Relaxed structures from a DFT study of an O vacancy in a stack of amorphous Al2O3 between TiN(001) electrodes

They can include metastable forms and reference structures, such as a clean host or a free molecule. Learned potentials proposed many of the starting structures, and made any amorphous part.

A periodic cell (Al68N65O101Ti65), relaxed in r2SCAN:
299
Lattice="10.79 0 0 0 10.79 0 0.0712 -0.8978 25.9764" pbc="T T T"
N 6.674 0.224 0.046
N 8.292 2.717 0.029
Ti 10.276 3.113 0.021
Ti 1.203 5.699 0.028
N 0.832 7.705 0.019
N 9.119 9.351 0.036
Ti 8.694 0.62 0.066
Ti 2.067 1.44 0.084
Ti 5.499 6.5 0.064
N 7.477 6.91 0.082
Ti 9.507 7.322 0.051
Ti 2.897 8.161 0.094
Ti 7.118 8.982 0.134
Ti 0.349 9.702 0.119
Ti 4.635 10.63 0.094
Ti 1.658 3.561 2.047
N 3.74 3.976 2.045
Ti 3.33 6.046 2.014
Ti 6.651 0.252 2.149
N 8.726 0.651 2.147
Ti 10.793 1.08 2.112
N 2.077 1.485 2.103
Ti 4.149 1.905 2.064
N 6.229 2.316 2.086
Ti 8.307 2.728 2.134
N 10.375 3.144 2.083
Ti 5.817 4.39 2.101
N 7.886 4.799 2.108
Ti 9.955 5.205 2.087
N 1.251 5.63 2.071
N 5.406 6.464 2.113
N 9.551 7.285 2.14
Ti 0.849 7.694 2.123
N 2.91 8.121 2.122
Ti 4.986 8.545 2.096
N 7.061 8.956 2.132
Ti 2.496 10.194 2.085
N 4.573 10.621 2.114
Ti 7.47 6.869 2.153
Ti 9.142 9.356 2.172
N 0.425 9.776 2.15
N 6.651 0.241 4.25
N 10.795 1.071 4.22
Ti 2.08 1.484 4.191
N 4.159 1.906 4.203
Ti 6.236 2.32 4.232
N 8.31 2.728 4.224
Ti 10.381 3.15 4.198
N 1.668 3.561 4.196
Ti 3.741 3.976 4.19
N 5.814 4.388 4.207
Ti 7.886 4.799 4.236
N 9.967 5.215 4.204
Ti 1.264 5.637 4.209
N 3.325 6.045 4.2
Ti 5.385 6.456 4.209
N 7.479 6.877 4.249
N 0.834 7.702 4.25
Ti 2.914 8.118 4.209
N 4.989 8.538 4.2
Ti 0.428 9.776 4.236
N 2.498 10.199 4.203
Ti 4.563 10.622 4.206
Ti 8.731 0.658 4.258
Ti 9.559 7.282 4.261
Ti 7.065 8.953 4.263
N 9.136 9.368 4.277
N 4.569 -0.174 6.306
Ti 10.799 1.076 6.334
N 2.083 1.485 6.292
Ti 4.154 1.916 6.331
N 6.235 2.313 6.31
Ti 8.313 2.723 6.332
N 10.389 3.151 6.342
Ti 1.679 3.575 6.336
N 3.739 3.972 6.314
Ti 5.789 4.384 6.308
N 7.896 4.806 6.328
Ti 10 5.227 6.317
N 1.258 5.634 6.327
N 5.397 6.461 6.312
N 2.911 8.119 6.316
Ti 4.987 8.535 6.312
N 7.062 8.952 6.342
N 0.422 9.779 6.344
Ti 2.494 10.199 6.323
Ti 6.651 0.22 6.353
N 8.727 0.656 6.369
Ti 3.322 6.026 6.377
Ti 7.48 6.895 6.359
N 9.555 7.29 6.363
Ti 0.835 7.692 6.374
Ti 9.138 9.369 6.379
Ti 4.498 -0.233 8.338
Ti 2.017 1.399 8.32
Ti 6.298 2.388 8.326
Ti 7.906 4.758 8.35
Ti 5.406 6.444 8.339
Ti 8.816 0.721 8.408
Ti 10.307 3.189 8.427
Ti 3.817 3.969 8.387
N 9.967 5.243 8.415
Ti 1.224 5.657 8.372
Ti 9.569 7.236 8.377
Ti 2.947 8.203 8.36
N 4.986 8.537 8.429
Ti 6.981 8.943 8.365
Ti 0.469 9.79 8.375
N 10.801 1.071 8.49
N 4.165 1.883 8.492
N 8.319 2.734 8.507
N 1.658 3.567 8.491
N 5.832 4.383 8.451
N 2.485 10.198 8.469
N 6.653 0.235 8.558
N 3.359 6.053 8.606
N 7.479 6.871 8.607
N 9.15 9.356 8.604
N 0.825 7.702 8.666
Al 6.593 0.373 10.44
O 2.172 1.534 10.449
Al 4.121 1.907 10.449
Al 1.666 3.405 10.411
O 3.53 3.712 10.432
O 4.655 -0.051 10.471
O 6.097 2.217 10.511
O 10.629 3.565 10.492
Al 3.482 6.278 10.502
Al 7.222 6.827 10.502
O 7.237 8.807 10.516
O 8.547 0.36 10.641
O 7.883 5.01 10.62
O 5.403 6.481 10.629
O 2.888 8.107 10.569
Al 9.14 9.331 10.589
O 0.306 9.613 10.644
O 1.549 5.901 10.727
Al 0.861 7.754 10.708
O 9.679 7.497 10.885
Al 1.223 0.23 11.244
Al 6.852 3.644 11.299
Al 9.397 4.346 11.438
Al 3.819 9.408 11.387
O 8.375 2.909 11.939
Al 8.989 1.236 12.146
O 10.794 1.162 12.137
O 6.605 0.017 12.203
O 1.681 3.462 12.215
O 4.304 1.849 12.287
O 3.561 6.024 12.298
Al 6.865 8.988 12.315
O 2.499 10.297 12.277
O 7.278 7.087 12.374
O 5.066 8.601 12.436
Al 1.811 5.825 12.531
Al 5.353 6.406 12.528
O 5.978 4.575 12.556
O 8.728 9.163 12.55
O 0.963 7.492 12.674
O 9.767 5.453 12.833
Al 9.178 7.267 12.757
Al 3.092 2.795 13.041
Al 5.529 0.932 13.226
Al 0.721 2.287 13.297
O 8.873 0.636 13.852
O 1.456 5.016 14.034
Al 2.728 -0.293 14.122
O 4.523 -0.148 14.133
O 6.405 2.141 14.066
Al 5.738 3.693 14.056
O 10.103 2.957 14.181
O 3.95 3.713 14.273
O 5.203 6.943 14.288
Al 1.322 8.231 14.262
O 3.007 8.687 14.366
Al 4.823 8.759 14.388
Al 8.59 9.682 14.35
Al 10.561 4.688 14.475
O 6.782 9.38 14.533
O 9.306 7.979 14.585
O 0.855 9.962 14.637
Al 9.082 1.691 15.27
Al 2.567 4.059 15.424
O 6.269 4.719 15.394
O 9.373 5.471 15.538
Al 4.896 5.888 15.615
O 0.856 7.147 15.555
O 2.669 0.567 15.818
O 3.171 5.639 15.93
O 8.376 -0.113 16.146
Al 0.973 0.112 16.111
O 0.881 4.018 16.081
Al 9.935 7.139 16.123
Al 7.922 4.718 16.195
Al 6.427 10.079 16.248
O 8.11 2.881 16.295
O 4.906 9.05 16.294
O 10.568 1.431 16.354
O 5.787 1.014 16.624
Al 4 1.348 16.724
O 3.437 3.056 16.849
Al 1.789 6.21 16.931
O 5.147 6.496 17.222
O 9.872 8.62 17.234
Al 0.324 2.892 17.274
Al 6.807 2.249 17.417
Al 4.188 7.981 17.523
O 7.737 5.714 17.573
O 2.435 7.789 17.624
O 1.109 -0.597 17.742
O 0.161 6.539 17.761
O 7.054 9.428 17.847
Al 8.776 9.893 17.768
O 5.994 3.643 18.126
Al 0.742 8.391 18.092
Al 6.176 5.442 18.214
O 1.919 4.961 18.301
O 3.795 0.729 18.351
O 1.505 2.202 18.394
O 10.046 3.771 18.389
Al 2.836 3.485 18.578
Al 2.06 0.553 18.675
O 7.892 1.482 18.703
Al 0.205 5.274 19.093
O 4.761 8.074 19.188
Al 8.904 2.831 19.363
Al 6.297 8.881 19.353
O 9.278 9.967 19.511
O 5.454 5.497 19.821
O 0.479 8.33 19.858
O 9.633 6.174 20.031
O 5.719 1.9 20.067
O 3.727 3.301 20.092
O 7.741 3.877 20.14
O 5.736 -0.482 20.157
Al 4.306 0.74 20.191
Al 6.973 0.77 20.193
Al 5.693 3.675 20.154
O 7.539 7.996 20.178
Al 9.433 8.015 20.237
O 2.47 0.235 20.272
O 10.003 1.944 20.432
Al 4.498 6.834 20.518
O 0.898 4.471 20.611
O 2.771 6.728 20.69
Al 9.648 0.243 20.936
Al 8.641 5.115 21.048
Al 1.709 8.042 21.135
Al 0.191 3.059 21.503
O 7.97 0.355 21.571
Al 1.645 5.42 21.938
O 5.353 7.563 21.875
O 0.169 0.036 22.024
Al 2.022 0.379 21.975
O 3.984 1.103 21.976
O 1.728 2.317 22.043
Al 3.764 3.091 22.027
O 5.558 3.694 21.981
Al 7.27 7.691 21.971
O 9.162 8.202 21.997
O 9.649 4.093 22.069
O 7.478 5.91 22.063
O 2.378 9.319 22.093
O 0.815 6.952 22.222
O 3.221 4.83 22.446
Al 6.597 4.67 23.062
Al 10.343 7.674 23.223
Al 7.403 -0.205 23.283
O 6.833 8.824 23.335
O 0.948 4.416 23.561
Al 5.063 8.156 23.603
Al 4.421 0.882 23.782
O 6.208 0.971 23.826
O 3.563 2.644 23.843
Al 9.784 4.499 23.846
Al 10.727 0.131 23.884
O 1.988 0.355 23.858
O 10.681 2.019 23.924
Al 1.623 2.652 23.914
Al 3.724 5.631 23.919
O 5.477 5.706 23.94
O 3.303 7.397 23.857
Al 2.458 9.199 23.9
O 4.293 9.779 23.902
O 8.968 -0.221 24.014
O 7.965 4.05 23.988
O 9.65 6.298 24.007
O 0.507 8.983 24.001
N 3.38 5.169 25.714
N 4.233 0.976 25.834
N 10.017 4.297 25.829
N 5.134 7.711 25.805
N 10.858 0.148 25.933
N 1.728 2.656 25.86
N 5.884 3.491 25.929
N 2.54 9.276 25.896
Ti 6.373 1.409 25.96
Ti 3.897 3.06 25.958
Ti 7.886 3.877 25.965

A periodic cell (Al68N65O101Ti65), relaxed in r2SCAN:
299
Lattice="10.79 0 0 0 10.79 0 0.0712 -0.8978 25.9764" pbc="T T T"
N 6.675 0.225 0.046
N 8.293 2.719 0.029
Ti 10.277 3.113 0.021
Ti 1.206 5.701 0.03
N 0.834 7.708 0.021
N 9.12 9.352 0.038
Ti 8.695 0.621 0.067
Ti 2.068 1.443 0.085
Ti 5.501 6.502 0.064
N 7.48 6.911 0.082
Ti 9.509 7.324 0.052
Ti 2.898 8.162 0.097
Ti 7.119 8.982 0.135
Ti 0.35 9.704 0.12
Ti 4.637 10.633 0.094
Ti 1.659 3.563 2.047
N 3.741 3.977 2.042
Ti 3.332 6.047 2.014
Ti 6.652 0.252 2.149
N 8.727 0.652 2.147
Ti 10.794 1.081 2.111
N 2.078 1.486 2.102
Ti 4.149 1.905 2.061
N 6.231 2.316 2.083
Ti 8.309 2.729 2.134
N 10.377 3.145 2.084
Ti 5.821 4.391 2.099
N 7.888 4.8 2.107
Ti 9.956 5.205 2.088
N 1.252 5.632 2.072
N 5.408 6.466 2.113
N 9.553 7.286 2.141
Ti 0.851 7.695 2.126
N 2.912 8.123 2.125
Ti 4.987 8.546 2.096
N 7.063 8.957 2.135
Ti 2.498 10.194 2.091
N 4.574 10.621 2.116
Ti 7.472 6.87 2.154
Ti 9.144 9.357 2.175
N 0.427 9.777 2.153
N 10.797 1.071 4.222
Ti 2.081 1.486 4.189
N 4.16 1.903 4.199
Ti 6.238 2.317 4.228
N 8.312 2.728 4.223
Ti 10.382 3.149 4.2
N 1.668 3.561 4.193
Ti 3.742 3.977 4.192
N 5.818 4.389 4.2
Ti 7.89 4.8 4.234
N 9.97 5.215 4.205
Ti 1.266 5.637 4.209
N 3.327 6.047 4.199
Ti 5.386 6.46 4.209
N 7.481 6.878 4.25
Ti 2.916 8.117 4.21
N 4.99 8.538 4.205
Ti 0.429 9.777 4.242
N 2.499 10.198 4.208
Ti 4.564 10.62 4.21
N 6.652 0.24 4.251
Ti 8.733 0.658 4.26
Ti 9.561 7.283 4.265
N 0.837 7.702 4.256
Ti 7.064 8.953 4.265
N 9.137 9.368 4.28
N 4.569 -0.177 6.312
Ti 10.803 1.074 6.339
N 2.084 1.483 6.296
Ti 4.154 1.911 6.326
N 6.238 2.312 6.304
Ti 8.317 2.723 6.33
N 10.392 3.151 6.345
Ti 1.679 3.57 6.331
N 3.741 3.971 6.276
Ti 5.794 4.383 6.298
N 7.9 4.806 6.326
Ti 10.004 5.23 6.32
N 1.26 5.634 6.329
N 5.399 6.461 6.311
N 2.911 8.116 6.343
Ti 4.978 8.532 6.324
N 7.062 8.95 6.344
N 0.424 9.78 6.346
Ti 2.494 10.196 6.328
Ti 6.651 0.219 6.354
N 8.728 0.654 6.369
Ti 3.323 6.027 6.377
Ti 7.484 6.895 6.361
N 9.56 7.29 6.37
Ti 0.841 7.696 6.381
Ti 9.142 9.367 6.381
Ti 4.491 -0.239 8.346
Ti 2.014 1.427 8.334
Ti 6.303 2.387 8.318
Ti 3.814 3.949 8.308
Ti 7.91 4.752 8.346
Ti 5.4 6.454 8.338
Ti 8.814 0.726 8.408
Ti 10.314 3.185 8.436
N 5.836 4.379 8.427
N 9.971 5.24 8.417
Ti 1.236 5.652 8.373
Ti 9.576 7.23 8.385
Ti 2.957 8.175 8.428
Ti 6.978 8.941 8.367
Ti 0.472 9.799 8.376
N 10.804 1.073 8.499
N 4.167 1.894 8.5
N 8.321 2.734 8.505
N 1.667 3.576 8.506
N 4.984 8.532 8.455
N 2.482 10.204 8.465
N 6.649 0.237 8.554
N 3.371 6.023 8.606
N 7.482 6.865 8.603
N 9.148 9.355 8.599
N 0.824 7.69 8.695
Al 6.576 0.385 10.431
O 2.209 1.589 10.434
Al 4.119 1.922 10.449
O 3.588 3.837 10.434
O 4.651 -0.048 10.473
O 6.092 2.231 10.503
Al 1.64 3.555 10.463
O 10.607 3.554 10.512
Al 3.601 5.739 10.51
Al 7.218 6.8 10.491
O 7.233 8.79 10.504
O 8.528 0.362 10.627
O 7.886 5.001 10.621
O 5.423 6.38 10.621
O 2.767 8.186 10.573
Al 9.133 9.337 10.579
O 0.288 9.668 10.629
Al 0.905 7.881 10.705
O 1.645 5.62 10.75
O 9.704 7.522 10.897
Al 1.234 0.283 11.207
Al 6.846 3.648 11.315
Al 3.78 9.401 11.375
Al 9.384 4.34 11.454
O 8.362 2.904 11.951
O 10.768 1.144 12.12
Al 8.968 1.226 12.139
O 6.607 0.022 12.194
O 4.326 1.869 12.277
O 1.705 3.313 12.255
O 3.607 6.007 12.315
Al 6.855 8.993 12.289
O 2.486 10.341 12.271
O 7.269 7.089 12.364
O 5.059 8.595 12.414
Al 1.864 5.886 12.539
Al 5.366 6.447 12.532
O 8.708 9.172 12.545
O 5.981 4.579 12.573
O 0.999 7.505 12.638
Al 9.162 7.273 12.744
O 9.747 5.463 12.834
Al 3.067 2.653 13.129
Al 5.54 0.936 13.221
Al 0.684 2.232 13.306
O 8.869 0.64 13.853
O 1.46 5.016 13.991
Al 2.708 -0.255 14.114
O 4.513 -0.129 14.124
O 6.407 2.143 14.071
Al 5.717 3.688 14.06
O 10.098 2.957 14.182
Al 1.319 8.251 14.249
O 3.93 3.648 14.294
O 5.215 6.977 14.296
O 3 8.712 14.347
Al 8.579 9.687 14.344
Al 4.814 8.786 14.387
Al 10.567 4.695 14.45
O 6.772 9.401 14.54
O 9.305 7.984 14.571
O 0.84 9.97 14.644
Al 9.069 1.692 15.276
Al 2.58 4.076 15.431
O 6.255 4.726 15.392
O 9.379 5.471 15.53
O 0.857 7.149 15.53
Al 4.91 5.92 15.618
O 2.669 0.561 15.845
O 3.179 5.659 15.909
Al 0.969 0.117 16.119
O 0.892 4.026 16.061
Al 9.936 7.143 16.111
O 8.37 -0.098 16.15
Al 7.92 4.725 16.182
O 8.103 2.889 16.296
O 4.896 9.07 16.296
Al 6.422 10.094 16.254
O 10.566 1.441 16.353
O 5.782 1.026 16.631
Al 3.996 1.359 16.736
O 3.437 3.07 16.863
Al 1.792 6.227 16.918
O 5.144 6.514 17.23
O 9.87 8.628 17.221
Al 0.33 2.905 17.263
Al 6.803 2.26 17.422
Al 4.184 8.001 17.527
O 7.734 5.727 17.557
O 2.43 7.804 17.614
O 0.161 6.55 17.747
O 1.097 -0.587 17.753
O 7.051 9.434 17.848
Al 8.774 9.898 17.766
O 5.993 3.656 18.13
Al 0.737 8.402 18.091
Al 6.178 5.454 18.213
O 1.919 4.975 18.288
O 3.793 0.738 18.361
O 1.502 2.215 18.395
O 10.049 3.783 18.379
Al 2.831 3.499 18.585
Al 2.056 0.565 18.679
O 7.891 1.492 18.704
Al 0.205 5.286 19.084
O 4.754 8.09 19.193
Al 8.908 2.84 19.355
Al 6.296 8.891 19.357
O 9.278 9.969 19.509
O 5.458 5.51 19.821
O 0.478 8.331 19.856
O 9.633 6.18 20.024
O 5.716 1.91 20.066
O 3.726 3.318 20.095
O 7.746 3.885 20.135
O 5.739 -0.472 20.162
Al 4.306 0.744 20.194
Al 6.973 0.784 20.196
Al 5.691 3.685 20.152
O 7.537 8.001 20.178
Al 9.432 8.021 20.237
O 2.466 0.242 20.275
O 10.007 1.951 20.423
Al 4.497 6.843 20.519
O 0.902 4.478 20.601
O 2.771 6.733 20.687
Al 9.649 0.25 20.932
Al 8.644 5.121 21.046
Al 1.708 8.046 21.134
Al 0.195 3.066 21.493
O 7.973 0.364 21.57
Al 1.646 5.425 21.935
O 5.354 7.567 21.877
O 0.167 0.041 22.024
Al 2.02 0.383 21.976
O 3.984 1.109 21.976
O 1.726 2.323 22.041
Al 3.767 3.098 22.028
O 5.561 3.701 21.98
Al 7.271 7.695 21.971
O 9.162 8.204 21.996
O 9.654 4.099 22.065
O 7.481 5.915 22.062
O 2.377 9.323 22.093
O 0.815 6.955 22.22
O 3.222 4.837 22.446
Al 6.6 4.675 23.062
Al 10.344 7.677 23.223
Al 7.405 -0.2 23.282
O 6.833 8.83 23.334
O 0.949 4.419 23.558
Al 5.064 8.161 23.604
Al 4.421 0.886 23.782
O 6.209 0.974 23.824
O 3.563 2.649 23.842
Al 9.787 4.501 23.844
Al 10.727 0.134 23.884
O 1.987 0.359 23.858
O 10.681 2.022 23.927
Al 1.623 2.657 23.913
Al 3.725 5.636 23.919
O 5.479 5.71 23.94
O 3.304 7.401 23.858
Al 2.459 9.202 23.9
O 4.293 9.783 23.901
O 8.968 -0.22 24.015
O 7.969 4.052 23.985
O 9.653 6.3 24.007
O 0.508 8.986 24.001
N 3.382 5.172 25.714
N 4.235 0.979 25.833
N 10.019 4.3 25.829
N 5.135 7.713 25.806
N 10.859 0.149 25.933
N 1.73 2.658 25.859
N 5.885 3.493 25.927
N 2.541 9.279 25.898
Ti 6.375 1.411 25.959
Ti 3.899 3.063 25.955
Ti 7.889 3.88 25.964

A periodic cell (Al68N65O101Ti65), relaxed in r2SCAN:
299
Lattice="10.79 0 0 0 10.79 0 0.0712 -0.8978 25.9764" pbc="T T T"
N 8.293 2.71 0.038
Ti 10.28 3.104 0.022
Ti 1.204 5.692 0.024
N 0.833 7.699 0.025
N 9.117 9.344 0.044
N 6.672 0.216 0.055
Ti 8.693 0.615 0.064
Ti 2.067 1.432 0.084
Ti 5.502 6.492 0.065
N 7.479 6.903 0.089
Ti 9.506 7.313 0.052
Ti 2.903 8.154 0.093
Ti 7.113 8.975 0.143
Ti 0.348 9.697 0.119
Ti 4.633 10.622 0.094
Ti 3.331 6.042 2.021
Ti 10.792 1.077 2.117
N 2.077 1.483 2.106
Ti 4.149 1.905 2.068
N 6.229 2.314 2.091
Ti 8.306 2.726 2.144
N 10.377 3.142 2.091
Ti 1.661 3.559 2.05
N 3.74 3.973 2.052
Ti 5.817 4.387 2.108
N 7.886 4.796 2.117
Ti 9.956 5.203 2.096
N 1.251 5.627 2.075
N 5.406 6.461 2.12
N 9.551 7.283 2.147
Ti 0.85 7.691 2.129
N 2.91 8.119 2.125
Ti 4.984 8.541 2.104
N 7.061 8.953 2.142
Ti 2.494 10.193 2.088
N 4.572 10.619 2.118
Ti 6.651 0.251 2.157
N 8.726 0.649 2.152
Ti 7.47 6.865 2.161
Ti 9.143 9.353 2.18
N 0.425 9.774 2.154
N 10.794 1.074 4.23
Ti 2.081 1.488 4.199
N 4.16 1.908 4.211
Ti 6.236 2.322 4.244
N 8.31 2.731 4.237
Ti 10.383 3.153 4.213
N 1.667 3.564 4.206
Ti 3.74 3.979 4.208
N 5.815 4.392 4.219
Ti 7.887 4.804 4.249
N 9.967 5.218 4.216
Ti 1.261 5.639 4.22
N 3.324 6.048 4.209
Ti 5.386 6.46 4.221
Ti 2.912 8.123 4.217
N 4.988 8.541 4.21
Ti 0.426 9.78 4.245
N 2.496 10.202 4.21
Ti 4.562 10.626 4.216
N 6.652 0.245 4.26
Ti 8.732 0.661 4.27
N 7.478 6.881 4.262
Ti 9.556 7.285 4.272
N 0.832 7.705 4.257
Ti 7.064 8.955 4.272
N 9.135 9.371 4.287
N 4.569 -0.165 6.313
Ti 10.798 1.085 6.349
N 2.083 1.496 6.298
Ti 4.155 1.925 6.343
N 6.237 2.321 6.325
Ti 8.315 2.733 6.348
N 3.74 3.981 6.319
Ti 5.791 4.391 6.328
N 7.894 4.815 6.349
Ti 9.996 5.236 6.334
N 1.255 5.642 6.341
N 5.395 6.47 6.327
N 2.908 8.128 6.322
Ti 4.985 8.545 6.325
Ti 2.49 10.208 6.337
Ti 6.654 0.23 6.365
N 8.727 0.666 6.384
N 10.389 3.16 6.36
Ti 1.679 3.586 6.354
Ti 3.32 6.035 6.386
Ti 7.475 6.904 6.379
N 9.55 7.299 6.379
Ti 0.829 7.701 6.384
N 7.06 8.961 6.36
Ti 9.134 9.379 6.392
N 0.419 9.788 6.353
Ti 4.503 -0.218 8.341
Ti 2.022 1.416 8.326
Ti 6.304 2.388 8.349
Ti 8.817 0.727 8.429
Ti 10.311 3.204 8.445
Ti 3.823 3.979 8.371
Ti 7.901 4.783 8.377
N 9.961 5.256 8.437
Ti 1.206 5.669 8.389
Ti 5.408 6.468 8.354
Ti 9.552 7.255 8.399
Ti 2.937 8.224 8.36
N 4.979 8.553 8.443
Ti 6.985 8.959 8.389
Ti 0.455 9.8 8.387
N 10.803 1.085 8.513
N 4.167 1.902 8.512
N 8.323 2.75 8.525
N 1.673 3.588 8.537
N 5.834 4.396 8.478
N 2.48 10.214 8.49
N 6.659 0.239 8.574
N 3.35 6.065 8.602
N 9.136 9.371 8.627
N 7.466 6.897 8.653
N 0.812 7.718 8.671
O 2.196 1.576 10.425
O 4.662 -0.029 10.478
Al 6.624 0.322 10.481
Al 4.132 1.835 10.473
O 6.127 2.193 10.486
Al 1.645 3.377 10.463
O 10.642 3.593 10.539
O 3.586 3.766 10.501
Al 3.438 6.321 10.466
Al 7.208 6.904 10.56
O 2.881 8.098 10.583
O 7.225 8.879 10.618
O 0.281 9.616 10.643
O 8.56 0.38 10.684
O 7.867 5.048 10.67
O 1.499 5.952 10.723
O 5.357 6.553 10.661
Al 0.816 7.786 10.719
Al 9.112 9.346 10.654
O 9.622 7.509 10.91
Al 1.221 0.254 11.163
Al 6.857 3.631 11.257
Al 3.809 9.427 11.356
Al 9.399 4.369 11.473
O 0.057 1.236 12.047
O 8.369 2.945 11.959
Al 9.06 1.297 12.156
O 3.514 5.809 12.249
O 2.507 10.345 12.164
O 6.566 0.082 12.251
O 4.307 2.068 12.277
O 1.87 3.504 12.271
Al 3.728 3.823 12.35
O 5.766 4.476 12.442
O 7.22 7.106 12.444
O 4.992 8.615 12.441
Al 1.675 5.857 12.525
Al 5.291 6.625 12.528
Al 6.873 9.098 12.59
O 8.792 9.176 12.646
O 0.958 7.548 12.684
O 9.814 5.476 12.836
Al 9.126 7.257 12.825
Al 5.495 1.089 13.205
Al 1.001 2.196 13.263
O 8.935 0.696 13.856
Al 2.708 0.093 13.968
O 4.478 0.033 14.132
O 6.457 2.209 14.082
O 10.258 2.961 14.06
Al 5.777 3.741 14.084
O 1.497 5.1 14.061
O 4.004 3.881 14.191
O 4.964 7.01 14.269
Al 1.218 8.308 14.303
Al 4.668 8.898 14.414
O 2.808 9.008 14.365
O 6.587 9.306 14.447
Al 9.117 9.713 14.441
Al 10.652 4.65 14.485
O 9.266 7.83 14.614
O 0.225 9.802 14.798
Al 9.205 1.883 15.126
O 6.35 4.849 15.313
Al 2.648 4.045 15.363
O 9.453 5.377 15.562
Al 4.886 5.912 15.589
O 0.887 7.166 15.6
O 2.558 0.518 15.85
O 0.957 3.915 16.011
O 3.2 5.599 15.994
O 8.389 -0.398 16.083
Al 0.859 0.077 16.079
O 8.128 2.894 16.22
Al 7.955 4.724 16.189
Al 9.952 7.052 16.155
Al 6.484 9.986 16.159
O 10.503 1.444 16.347
O 4.83 9.094 16.293
O 5.829 0.949 16.572
Al 4.016 1.224 16.65
O 3.507 2.972 16.765
Al 1.829 6.178 16.958
O 5.199 6.529 17.19
Al 6.823 2.212 17.337
Al 0.369 2.861 17.255
O 9.831 8.466 17.324
Al 4.195 7.987 17.526
O 7.778 5.722 17.565
O 2.45 7.757 17.664
O 1.042 10.147 17.721
O 0.206 6.459 17.77
O 7.005 9.372 17.843
Al 8.739 9.762 17.751
O 6.041 3.636 18.049
Al 0.739 8.342 18.089
Al 6.203 5.441 18.18
O 3.815 0.662 18.31
O 1.944 4.87 18.28
O 1.544 2.148 18.352
O 10.075 3.737 18.362
Al 2.895 3.405 18.503
Al 2.073 0.485 18.612
O 7.899 1.462 18.645
Al 0.231 5.216 19.089
O 4.747 8.044 19.201
Al 8.909 2.8 19.31
Al 6.282 8.851 19.36
O 9.245 9.926 19.499
O 5.463 5.464 19.785
O 0.479 8.302 19.859
O 5.736 1.875 20.021
O 9.646 6.134 20.023
Al 6.987 0.737 20.138
O 3.747 3.259 20.054
Al 5.716 3.646 20.122
O 7.757 3.844 20.115
O 5.737 -0.506 20.165
O 2.468 0.225 20.236
Al 4.31 0.724 20.155
O 7.53 7.953 20.17
Al 9.43 7.977 20.213
O 10.005 1.918 20.394
Al 4.498 6.79 20.504
O 0.906 4.447 20.613
O 2.768 6.69 20.695
Al 9.648 0.216 20.902
Al 8.652 5.078 21.035
Al 1.712 8.018 21.126
O 7.973 0.35 21.544
Al 0.191 3.027 21.465
Al 2.021 0.364 21.945
Al 1.659 5.405 21.925
O 5.353 7.515 21.87
O 0.162 0.028 22.01
O 3.985 1.089 21.953
O 1.721 2.301 22.037
Al 3.775 3.068 22.001
O 5.57 3.67 21.955
Al 7.276 7.659 21.959
O 9.162 8.169 21.982
O 9.66 4.059 22.069
O 7.489 5.875 22.054
O 2.376 9.305 22.081
O 0.826 6.932 22.228
O 3.231 4.804 22.441
Al 6.603 4.64 23.05
Al 7.406 -0.208 23.249
Al 10.345 7.655 23.211
O 6.825 8.82 23.304
O 0.961 4.41 23.586
Al 5.058 8.163 23.568
O 1.981 0.339 23.846
Al 4.423 0.874 23.764
O 6.211 0.957 23.824
O 3.569 2.623 23.833
Al 9.795 4.481 23.842
Al 10.725 0.121 23.87
O 10.683 2.008 23.938
Al 1.626 2.643 23.905
Al 3.731 5.614 23.912
O 5.484 5.661 23.948
O 3.315 7.386 23.855
Al 2.451 9.195 23.89
O 4.288 9.775 23.895
O 8.961 -0.227 24.011
O 7.971 4.033 23.993
O 9.654 6.283 24.011
O 0.5 8.971 23.998
N 3.382 5.161 25.715
N 4.234 0.968 25.837
N 10.018 4.289 25.838
N 5.135 7.7 25.817
N 10.857 0.139 25.937
N 1.733 2.647 25.863
N 5.886 3.481 25.94
N 2.539 9.268 25.894
Ti 6.372 1.399 25.959
Ti 3.897 3.048 25.957
Ti 7.89 3.871 25.966
